Relaxed structures: I-42d CuBSe2(101) on Pmc21 AlInN2(100) [wurtzite (11-20)]

2 cells of CuBSe2(101) on 2 of AlInN2(100), with [010] along [001]; the film is strained by +4.9% and +1.8% in the plane and −2.1% along its normal. The learned potential PET-MAD placed the film on the substrate, for up to three pairs of terminations. DFT then relaxed up to 6 Å on each side of the interface, with the rest of the substrate held and the rest of the film rigid, and the same atoms of each slab alone.

The interface (24 Al, 16 B, 16 Cu, 24 In, 48 N and 32 Se atoms), relaxed in r2SCAN+rVV10:
160
Lattice="5.3682 0 0 0 11.5243 0 0 0 50.4" pbc="T T F"
In 2.756 0.914 7.036
N 4.811 1.071 6.994
N 2.125 4.695 6.997
In 0.07 4.851 7.034
In 2.756 6.677 7.036
N 4.811 6.833 6.994
N 2.125 10.457 6.997
In 0.07 10.613 7.034
N 1.869 2.113 8.54
N 4.555 3.653 8.539
N 1.869 7.875 8.54
N 4.555 9.415 8.539
Al 5.357 1.952 8.556
Al 2.674 3.813 8.556
Al 5.357 7.714 8.556
Al 2.674 9.576 8.556
In 2.675 1.01 10.219
N 4.859 1.095 10.222
N 2.175 4.669 10.224
In 5.359 4.753 10.22
In 2.675 6.772 10.219
N 4.859 6.857 10.222
N 2.175 10.431 10.224
In 5.359 10.515 10.22
Al 0.011 1.957 11.855
N 1.888 2.109 11.855
N 4.572 3.653 11.855
Al 2.695 3.805 11.855
Al 0.011 7.719 11.855
N 1.888 7.871 11.855
N 4.572 9.415 11.855
Al 2.695 9.568 11.855
In 2.688 1.014 13.499
N 4.87 1.093 13.499
In 0.004 4.748 13.499
N 2.185 4.669 13.499
In 2.688 6.776 13.499
N 4.87 6.855 13.499
N 2.185 10.431 13.499
In 0.004 10.511 13.499
Al 0.011 1.957 15.143
N 1.888 2.109 15.143
N 4.572 3.653 15.143
Al 2.695 3.805 15.143
Al 0.011 7.719 15.143
N 1.888 7.871 15.143
N 4.572 9.415 15.143
Al 2.695 9.568 15.143
In 2.688 1.014 16.787
N 4.87 1.093 16.787
In 0.004 4.748 16.787
N 2.185 4.669 16.787
In 2.688 6.776 16.787
N 4.87 6.855 16.787
N 2.185 10.431 16.787
In 0.004 10.511 16.787
Al 0.011 1.957 18.431
N 1.888 2.109 18.431
N 4.572 3.653 18.431
Al 2.695 3.805 18.431
Al 0.011 7.719 18.431
N 1.888 7.871 18.431
N 4.572 9.415 18.431
Al 2.695 9.568 18.431
In 2.688 1.014 20.075
N 4.87 1.093 20.075
In 0.004 4.748 20.075
N 2.185 4.669 20.075
In 2.688 6.776 20.075
N 4.87 6.855 20.075
N 2.185 10.431 20.075
In 0.004 10.511 20.075
Al 5.349 1.967 21.686
N 4.554 3.675 21.738
Al 2.67 3.803 21.685
Al 0.042 7.72 21.712
N 1.924 7.854 21.747
N 4.604 9.412 21.717
Al 2.727 9.556 21.7
N 1.869 2.094 21.752
N 4.753 1.024 23.252
N 2.082 4.742 23.266
N 2.225 10.406 23.336
In 5.286 4.797 23.43
N 4.91 6.892 23.383
In 0.042 10.491 23.39
In 2.583 0.97 23.458
In 2.727 6.811 23.457
Al 5.205 2.041 24.709
Al 2.516 3.658 24.682
N 4.303 3.58 24.902
Al 2.861 9.572 24.941
N 1.589 2.159 25
Al 0.189 7.785 24.955
N 2.029 7.929 25.122
N 4.706 9.418 25.06
Cu 0.527 10.335 26.357
Cu 3.774 4.31 26.617
Se 2.579 11.398 26.741
Cu 2.82 7.328 26.793
Se 5.049 6.227 26.879
Cu 0.985 1.773 26.984
Se 2.083 3.884 28.111
Se 4.794 9.511 28.295
B 0.751 5.682 28.548
B 3.501 11.091 28.557
Se 4.636 1.508 28.816
Se 1.968 7.319 29.034
B 3.568 3.27 29.529
B 0.87 9.053 29.676
Se 4.863 4.906 30.022
Se 2.163 10.688 30.082
Cu 0.797 1.07 30.62
Cu 3.569 6.788 30.712
Se 2.475 2.723 31.254
Se 5.141 8.489 31.344
Cu 0.926 4.472 31.903
Cu 3.61 10.234 31.903
Se 4.898 0.614 32.622
Se 2.214 6.376 32.622
B 3.558 2.246 33.008
B 0.874 8.008 33.008
Se 4.625 4.022 33.563
Se 1.941 9.784 33.563
B 0.875 0.032 34.126
B 3.559 5.794 34.126
Se 2.21 1.668 34.507
Se 4.894 7.431 34.507
Cu 0.927 3.575 35.223
Cu 3.611 9.337 35.223
Se 2.446 5.348 35.831
Se 5.13 11.111 35.831
Cu 3.61 1.363 36.432
Cu 0.926 7.125 36.432
Se 4.898 3.267 37.152
Se 2.214 9.029 37.152
B 3.558 4.899 37.537
B 0.874 10.661 37.537
Se 1.941 0.913 38.092
Se 4.625 6.675 38.092
B 0.867 2.677 38.645
B 3.551 8.439 38.645
Se 2.213 4.281 39.041
Se 4.897 10.043 39.041
Cu 3.599 0.387 39.788
Cu 0.915 6.149 39.788
Se 5.118 2.198 40.326
Se 2.434 7.96 40.326
Cu 3.539 3.865 41
Cu 0.855 9.628 41
Se 2.132 0.017 41.648
Se 4.816 5.779 41.648
B 0.818 1.828 42.053
B 3.502 7.59 42.053
B 1.168 5.365 42.512
B 3.852 11.127 42.512
Se 1.915 3.488 42.76
Se 4.6 9.25 42.76
Se 4.869 1.072 43.423
Se 2.185 6.834 43.423

The strained slab of I-42d CuBSe2(101) alone (16 B, 16 Cu and 32 Se atoms), relaxed in r2SCAN+rVV10:
64
Lattice="5.3682 0 0 0 11.5243 0 0 0 30.24" pbc="T T F"
Se 2.774 0.271 6.715
Se 0.09 6.033 6.715
Cu 3.577 4.9 6.98
Cu 0.893 10.662 6.98
Cu 1.127 1.619 7.796
Cu 3.812 7.381 7.796
Se 2.088 3.814 8.243
Se 4.772 9.576 8.243
B 0.756 5.492 8.572
B 3.44 11.254 8.572
Se 4.583 1.494 9.135
Se 1.899 7.256 9.135
B 3.53 3.255 9.714
B 0.846 9.018 9.714
Se 4.84 4.881 10.12
Se 2.156 10.643 10.12
Cu 0.862 1.025 10.788
Cu 3.546 6.787 10.788
Se 2.419 2.744 11.411
Se 5.103 8.506 11.411
Cu 0.891 4.487 12.008
Cu 3.575 10.249 12.008
Se 4.862 0.628 12.728
Se 2.178 6.391 12.728
B 3.523 2.26 13.113
B 0.839 8.023 13.113
Se 4.59 4.036 13.668
Se 1.906 9.798 13.668
B 0.84 0.046 14.231
B 3.524 5.808 14.231
Se 2.175 1.683 14.612
Se 4.859 7.445 14.612
Cu 0.892 3.59 15.329
Cu 3.576 9.352 15.329
Se 2.41 5.363 15.936
Se 5.094 11.125 15.936
Cu 3.575 1.377 16.537
Cu 0.891 7.139 16.537
Se 4.862 3.281 17.257
Se 2.178 9.043 17.257
B 3.523 4.913 17.642
B 0.839 10.675 17.642
Se 1.906 0.927 18.197
Se 4.59 6.689 18.197
B 0.831 2.691 18.75
B 3.515 8.454 18.75
Se 2.177 4.295 19.147
Se 4.861 10.057 19.147
Cu 3.563 0.402 19.893
Cu 0.879 6.164 19.893
Se 5.083 2.213 20.431
Se 2.399 7.975 20.431
Cu 3.503 3.88 21.105
Cu 0.819 9.642 21.105
Se 2.097 0.031 21.754
Se 4.781 5.793 21.754
B 0.783 1.843 22.158
B 3.467 7.605 22.158
B 1.132 5.379 22.617
B 3.816 11.141 22.617
Se 1.88 3.502 22.865
Se 4.564 9.264 22.865
Se 4.834 1.086 23.528
Se 2.15 6.848 23.528

The interface (24 Al, 16 B, 16 Cu, 24 In, 48 N and 32 Se atoms), relaxed in r2SCAN+rVV10:
160
Lattice="5.3682 0 0 0 11.5243 0 0 0 50.4" pbc="T T F"
N 4.811 1.071 6.921
N 2.125 4.695 6.923
N 4.811 6.833 6.921
N 2.125 10.457 6.923
In 2.756 0.914 6.963
In 0.07 4.851 6.96
In 2.756 6.677 6.963
In 0.07 10.613 6.96
Al 5.357 1.952 8.482
N 1.869 2.113 8.466
N 4.555 3.653 8.466
Al 2.674 3.813 8.482
Al 5.357 7.714 8.482
N 1.869 7.875 8.466
N 4.555 9.415 8.466
Al 2.674 9.576 8.482
In 2.675 1.01 10.145
N 4.859 1.095 10.149
In 5.359 4.753 10.146
In 2.675 6.772 10.145
N 4.859 6.857 10.149
In 5.359 10.515 10.146
N 2.175 4.669 10.15
N 2.175 10.431 10.15
Al 0.011 1.957 11.781
N 1.888 2.109 11.781
N 4.572 3.653 11.781
Al 2.695 3.805 11.781
Al 0.011 7.719 11.781
N 1.888 7.871 11.781
N 4.572 9.415 11.781
Al 2.695 9.568 11.781
In 2.688 1.014 13.425
N 4.87 1.093 13.425
In 0.004 4.748 13.425
N 2.185 4.669 13.425
In 2.688 6.776 13.425
N 4.87 6.855 13.425
N 2.185 10.431 13.425
In 0.004 10.511 13.425
Al 0.011 1.957 15.069
N 1.888 2.109 15.069
N 4.572 3.653 15.069
Al 2.695 3.805 15.069
Al 0.011 7.719 15.069
N 1.888 7.871 15.069
N 4.572 9.415 15.069
Al 2.695 9.568 15.069
In 2.688 1.014 16.713
N 4.87 1.093 16.713
In 0.004 4.748 16.713
N 2.185 4.669 16.713
In 2.688 6.776 16.713
N 4.87 6.855 16.713
N 2.185 10.431 16.713
In 0.004 10.511 16.713
Al 0.011 1.957 18.358
N 1.888 2.109 18.358
N 4.572 3.653 18.358
Al 2.695 3.805 18.358
Al 0.011 7.719 18.358
N 1.888 7.871 18.358
N 4.572 9.415 18.358
Al 2.695 9.568 18.358
In 2.688 1.014 20.001
N 4.87 1.093 20.001
In 0.004 4.748 20.001
N 2.185 4.669 20.001
In 2.688 6.776 20.001
N 4.87 6.855 20.001
N 2.185 10.431 20.001
In 0.004 10.511 20.001
Al 0.004 1.987 21.577
N 1.883 2.136 21.646
N 4.581 9.39 21.603
Al 2.712 9.524 21.623
N 4.578 3.689 21.665
Al 2.696 3.842 21.666
Al 0.018 7.703 21.654
N 1.912 7.819 21.728
N 4.821 0.997 23.125
In 2.676 0.907 23.193
N 2.152 10.374 23.233
N 2.144 4.741 23.331
N 4.899 6.873 23.331
In 5.365 10.449 23.302
In 5.324 4.779 23.401
In 2.7 6.837 23.474
Al 5.299 2.051 24.529
N 1.775 2.041 24.735
N 4.437 3.531 24.845
N 4.497 9.384 24.817
Al 2.666 3.742 24.857
Al 5.356 7.826 24.939
Al 2.734 9.671 24.898
N 1.862 7.971 25.36
B 1.778 1.733 26.137
Se 4.086 6.25 26.545
Se 1.528 11.324 26.566
B 2.47 7.732 26.695
Se 1.647 3.398 27.162
Se 3.65 9.234 27.675
B 2.755 10.981 28.24
Se 4.092 0.968 28.312
B 5.093 6.008 28.267
Se 1.412 6.972 28.429
Cu 2.9 2.841 29.134
Cu 0.07 8.753 29.206
Se 4.264 4.816 29.67
Se 1.487 10.582 29.832
Cu 5.351 0.894 30.313
Cu 2.744 6.552 30.391
Se 1.357 2.737 31.004
Se 4.002 8.46 31.099
B 0.01 4.362 31.432
B 2.639 10.111 31.461
Se 3.74 0.334 32.007
Se 1.056 6.096 32.007
B 2.674 2.106 32.57
B 5.358 7.868 32.57
Se 4.009 3.743 32.951
Se 1.325 9.505 32.951
Cu 2.726 5.649 33.668
Cu 0.042 11.412 33.668
Se 1.56 1.66 34.275
Se 4.245 7.423 34.275
Cu 0.041 3.437 34.876
Cu 2.725 9.199 34.876
Se 1.329 5.341 35.596
Se 4.013 11.103 35.596
B 2.673 1.211 35.981
B 5.357 6.973 35.981
Se 3.74 2.987 36.536
Se 1.056 8.749 36.536
B 2.674 4.759 37.099
B 5.358 10.521 37.099
Se 1.325 0.633 37.48
Se 4.009 6.396 37.48
Cu 0.042 2.54 38.197
Cu 2.726 8.302 38.197
Se 1.566 4.279 38.796
Se 4.25 10.041 38.796
Cu 2.711 0.25 39.401
Cu 0.027 6.012 39.401
Se 3.991 2.152 40.091
Se 1.307 7.914 40.091
B 2.674 3.776 40.497
B 5.358 9.538 40.497
Se 3.74 5.542 41.047
Se 1.056 11.305 41.047
B 5.283 1.534 41.639
B 2.599 7.296 41.639
Se 1.241 3.232 41.969
Se 3.925 8.994 41.969
Cu 0.278 5.418 42.409
Cu 2.962 11.18 42.409
Cu 2.729 2.128 43.216
Cu 0.045 7.89 43.216
Se 4.606 0.992 43.493
Se 1.922 6.754 43.493

The strained slab of I-42d CuBSe2(101) alone (16 B, 16 Cu and 32 Se atoms), relaxed in r2SCAN+rVV10:
64
Lattice="5.3682 0 0 0 11.5243 0 0 0 30.24" pbc="T T F"
Se 1.322 0.213 6.728
Se 4.005 5.976 6.727
Se 1.025 3.539 7.382
Se 3.708 9.3 7.381
B 0.301 1.647 7.691
B 2.983 7.409 7.691
B 5.306 5.189 8.089
B 2.623 10.952 8.091
Se 3.918 1.238 8.479
Se 1.232 7 8.479
Cu 2.647 3.148 9.127
Cu 5.33 8.91 9.127
Se 4.24 4.825 9.81
Se 1.555 10.587 9.811
Cu 0.025 0.889 10.296
Cu 2.709 6.651 10.296
Se 1.336 2.75 11.097
Se 4.019 8.511 11.097
B 5.355 4.352 11.489
B 2.671 10.114 11.489
Se 3.755 0.357 12.04
Se 1.071 6.119 12.04
B 2.688 2.129 12.604
B 0.004 7.891 12.604
Se 4.024 3.766 12.985
Se 1.339 9.528 12.985
Cu 2.741 5.673 13.701
Cu 0.056 11.435 13.701
Se 1.575 1.683 14.308
Se 4.259 7.446 14.308
Cu 0.056 3.46 14.909
Cu 2.74 9.222 14.909
Se 1.343 5.364 15.629
Se 4.027 11.126 15.629
B 2.687 1.234 16.014
B 0.003 6.996 16.014
Se 3.755 3.01 16.569
Se 1.071 8.772 16.569
B 2.688 4.782 17.133
B 0.004 10.544 17.133
Se 1.339 0.657 17.514
Se 4.024 6.419 17.514
Cu 0.056 2.563 18.23
Cu 2.741 8.325 18.23
Se 1.58 4.302 18.829
Se 4.264 10.064 18.829
Cu 2.725 0.273 19.434
Cu 0.041 6.035 19.434
Se 4.005 2.175 20.124
Se 1.321 7.937 20.124
B 2.689 3.799 20.53
B 0.005 9.561 20.53
Se 3.754 5.565 21.081
Se 1.07 11.328 21.081
B 5.298 1.557 21.673
B 2.614 7.319 21.673
Se 1.256 3.255 22.003
Se 3.94 9.017 22.003
Cu 0.292 5.441 22.442
Cu 2.976 11.203 22.442
Cu 2.744 2.151 23.249
Cu 0.059 7.913 23.249
Se 4.62 1.015 23.527
Se 1.936 6.777 23.527

The interface (24 Al, 16 B, 16 Cu, 24 In, 48 N and 32 Se atoms), relaxed in r2SCAN+rVV10:
160
Lattice="5.3682 0 0 0 11.5243 0 0 0 50.4" pbc="T T F"
N 1.823 2.096 6.858
N 4.508 3.668 6.857
N 1.823 7.858 6.858
N 4.508 9.431 6.857
Al 0.074 2.176 7.172
Al 2.759 3.588 7.172
Al 0.074 7.938 7.172
Al 2.759 9.351 7.172
In 2.658 0.975 8.442
In 5.342 4.79 8.443
In 2.658 6.738 8.442
In 5.342 10.552 8.443
N 4.833 1.093 8.565
N 2.15 4.671 8.565
N 4.833 6.856 8.565
N 2.15 10.434 8.565
Al 0.015 1.969 10.201
N 1.902 2.084 10.153
N 4.587 3.679 10.152
Al 2.7 3.794 10.201
Al 0.015 7.731 10.201
N 1.902 7.846 10.153
N 4.587 9.441 10.152
Al 2.7 9.556 10.201
In 2.688 1.014 11.814
N 4.87 1.093 11.814
In 0.004 4.748 11.814
N 2.185 4.669 11.814
In 2.688 6.776 11.814
N 4.87 6.855 11.814
N 2.185 10.431 11.814
In 0.004 10.511 11.814
Al 0.011 1.957 13.458
N 1.888 2.109 13.458
N 4.572 3.653 13.458
Al 2.695 3.805 13.458
Al 0.011 7.719 13.458
N 1.888 7.871 13.458
N 4.572 9.415 13.458
Al 2.695 9.568 13.458
In 2.688 1.014 15.102
N 4.87 1.093 15.102
In 0.004 4.748 15.102
N 2.185 4.669 15.102
In 2.688 6.776 15.102
N 4.87 6.855 15.102
N 2.185 10.431 15.102
In 0.004 10.511 15.102
Al 0.011 1.957 16.746
N 1.888 2.109 16.746
N 4.572 3.653 16.746
Al 2.695 3.805 16.746
Al 0.011 7.719 16.746
N 1.888 7.871 16.746
N 4.572 9.415 16.746
Al 2.695 9.568 16.746
In 2.688 1.014 18.39
N 4.87 1.093 18.39
In 0.004 4.748 18.39
N 2.185 4.669 18.39
In 2.688 6.776 18.39
N 4.87 6.855 18.39
N 2.185 10.431 18.39
In 0.004 10.511 18.39
Al 0.011 1.957 20.034
N 1.888 2.109 20.034
N 4.572 3.653 20.034
Al 2.695 3.805 20.034
Al 0.011 7.719 20.034
N 1.888 7.871 20.034
N 4.572 9.415 20.034
Al 2.695 9.568 20.034
N 4.832 1.057 21.606
N 4.864 6.842 21.635
In 2.65 1.006 21.708
In 0.006 4.748 21.688
N 2.188 4.667 21.688
In 2.691 6.774 21.679
N 2.153 10.426 21.653
In 5.336 10.482 21.718
Al 5.306 1.908 23.223
N 4.576 3.625 23.329
Al 2.707 3.801 23.334
Al 0.006 7.672 23.278
N 1.875 7.854 23.343
Al 2.612 9.58 23.323
N 1.808 2.137 23.358
N 4.495 9.347 23.372
N 4.563 0.922 24.656
N 4.878 6.66 24.754
N 1.949 10.482 24.818
In 2.453 0.946 25.013
In 0.097 4.629 25.021
N 2.281 4.697 24.97
In 2.724 6.802 24.984
In 5.252 10.463 25.012
Cu 4.74 2.273 25.954
Cu 0.213 7.027 26.49
Cu 3.144 4.246 26.672
Se 3.671 8.463 27.04
Se 1.29 2.588 27.137
Cu 5.124 10.155 27.845
Se 4.042 0.7 28.303
Se 1.461 6.418 28.332
B 0.134 2.187 28.762
B 2.738 8.051 28.776
Se 4.304 4.072 28.996
Se 1.629 9.853 29.217
B 5.354 5.822 29.732
B 2.689 0.069 29.816
Se 1.397 1.682 30.304
Se 4.059 7.433 30.251
Cu 2.766 3.612 30.791
Cu 5.364 9.344 30.859
Se 1.081 5.255 31.445
Se 3.792 11.039 31.495
Cu 5.306 1.248 32.085
Cu 2.622 7.01 32.085
Se 4.019 3.152 32.805
Se 1.335 8.914 32.805
B 5.359 4.784 33.191
B 2.675 10.546 33.191
Se 1.607 0.798 33.746
Se 4.291 6.56 33.746
B 2.674 2.57 34.309
B 5.358 8.332 34.309
Se 1.338 4.207 34.69
Se 4.022 9.969 34.69
Cu 5.305 0.351 35.406
Cu 2.621 6.113 35.406
Se 3.787 2.124 36.013
Se 1.103 7.886 36.013
Cu 5.306 3.901 36.614
Cu 2.622 9.663 36.614
Se 1.335 0.043 37.334
Se 4.019 5.805 37.334
B 2.675 1.675 37.72
B 5.359 7.437 37.72
Se 1.607 3.451 38.275
Se 4.291 9.213 38.275
B 2.682 5.215 38.828
B 5.366 10.977 38.828
Se 4.02 1.057 39.224
Se 1.336 6.819 39.224
Cu 5.318 2.925 39.97
Cu 2.634 8.688 39.97
Se 3.798 4.737 40.508
Se 1.114 10.499 40.508
Cu 2.694 0.642 41.183
Cu 0.01 6.404 41.183
Se 1.416 2.555 41.831
Se 4.1 8.317 41.831
B 2.73 4.367 42.235
B 0.046 10.129 42.235
B 5.065 2.141 42.694
B 2.381 7.903 42.694
Se 4.317 0.264 42.942
Se 1.633 6.026 42.942
Se 4.047 3.61 43.605
Se 1.363 9.372 43.605
